Relaxed point defects in InSe (Pnnm)

Each is one defect in a periodic cell, named by the atoms that it adds and removes. Nearby atoms may have rearranged, and its site needn't be the most stable one. Unless it was free, the lattice is the bulk crystal's, which may come from another functional.

One interstitial H atom (HIn24Se24, charge +1), loosely relaxed in r2SCAN+rVV10:
49
Lattice="9.2069 0 -4.1243 0 -11.075 0 -9.2069 0 -8.2486" pbc="T T T"
Se -0.023 -7.148 -12.348
Se 2.202 -9.467 -10.272
Se -2.356 -9.4 -10.299
In -1.742 -6.815 -10.32
In -2.851 -4.216 -10.307
In 1.764 -4.194 -10.288
Se -2.258 -1.632 -10.291
Se -4.939 -7.322 -8.273
Se 4.57 -7.149 -8.257
In -3.95 -9.856 -8.197
In -8.72 -9.752 -8.223
In 0.5 -9.783 -8.201
Se -0.005 -7.166 -8.229
Se -9.17 -3.893 -8.247
Se -4.597 -3.944 -8.249
Se 0.026 -3.915 -8.232
In -5.126 -1.337 -8.213
In -0.514 -1.331 -8.24
In 4.102 -1.305 -8.236
H -3.751 -6.661 -7.71
Se 2.258 -9.42 -6.178
Se 6.846 -9.421 -6.168
In 2.843 -6.825 -6.223
In -2.833 -4.194 -6.173
In 1.797 -4.201 -6.177
In 6.383 -4.205 -6.19
Se -6.848 -1.622 -6.163
Se -2.249 -1.615 -6.176
Se 2.373 -1.615 -6.18
Se -2.305 -9.382 -6.139
In -1.656 -6.789 -6.121
In -6.57 -6.867 -6.025
In 0.561 -9.795 -4.108
In -4.092 -9.744 -4.1
In 5.101 -9.737 -4.111
Se 4.561 -7.138 -4.132
Se -4.567 -3.905 -4.133
Se 0.04 -3.896 -4.133
Se 4.64 -3.901 -4.134
In -0.528 -1.315 -4.118
In 4.12 -1.306 -4.134
In 8.671 -1.304 -4.108
Se 0.013 -7.174 -4.035
In 2.538 -6.796 -2.411
Se -2.248 -1.619 -2.054
Se 2.26 -9.407 -2.023
In -1.807 -6.835 -2.016
In 1.77 -4.122 -2.038
Se 2.391 -1.57 -2.046

One interstitial H atom (HIn24Se24, charge -1), relaxed in r2SCAN+rVV10:
49
Lattice="9.2069 0 -4.1243 0 -11.075 0 -9.2069 0 -8.2486" pbc="T T T"
In 1.834 -4.203 -10.352
Se -2.399 -9.452 -10.282
Se 1.932 -9.39 -10.332
In -1.809 -6.882 -10.307
In -2.804 -4.245 -10.33
Se -2.23 -1.659 -10.327
In -8.85 -9.754 -8.305
Se -0.007 -7.085 -8.266
Se -4.545 -3.928 -8.268
Se 0.073 -3.911 -8.292
In -5.063 -1.317 -8.295
In -0.468 -1.333 -8.276
In 0.37 -9.721 -8.184
Se -4.626 -7.204 -8.184
In 4.106 -1.321 -8.231
In -4.027 -9.791 -7.976
Se 6.785 -9.453 -6.267
H -4.77 -9.875 -6.192
Se 2.231 -9.466 -6.212
Se -1.934 -9.41 -6.183
In -6.452 -6.879 -6.205
In 2.844 -6.896 -6.221
In -1.658 -6.781 -6.164
In 1.801 -4.262 -6.207
In -2.818 -4.214 -6.195
In 6.383 -4.244 -6.228
Se 2.355 -1.669 -6.179
Se -6.827 -1.61 -6.217
Se -2.187 -1.642 -6.183
In -4.061 -9.8 -4.412
In 0.494 -9.74 -4.153
Se -4.662 -7.205 -4.182
Se 9.082 -7.155 -4.16
Se -4.576 -3.928 -4.168
Se 4.651 -3.934 -4.155
In 8.691 -1.35 -4.156
In 5.132 -9.782 -4.14
Se 4.552 -7.193 -4.113
Se 0.032 -7.121 -4.053
Se 0.076 -3.938 -4.134
In -0.45 -1.335 -4.116
In 4.092 -1.337 -4.136
In -1.836 -6.878 -2.095
In 1.821 -4.272 -2.067
Se -2.24 -1.666 -2.091
Se 2.379 -1.674 -2.079
Se 2.209 -9.48 -2.039
In 2.837 -6.916 -2.021
Se 0.046 -3.931 -0.041
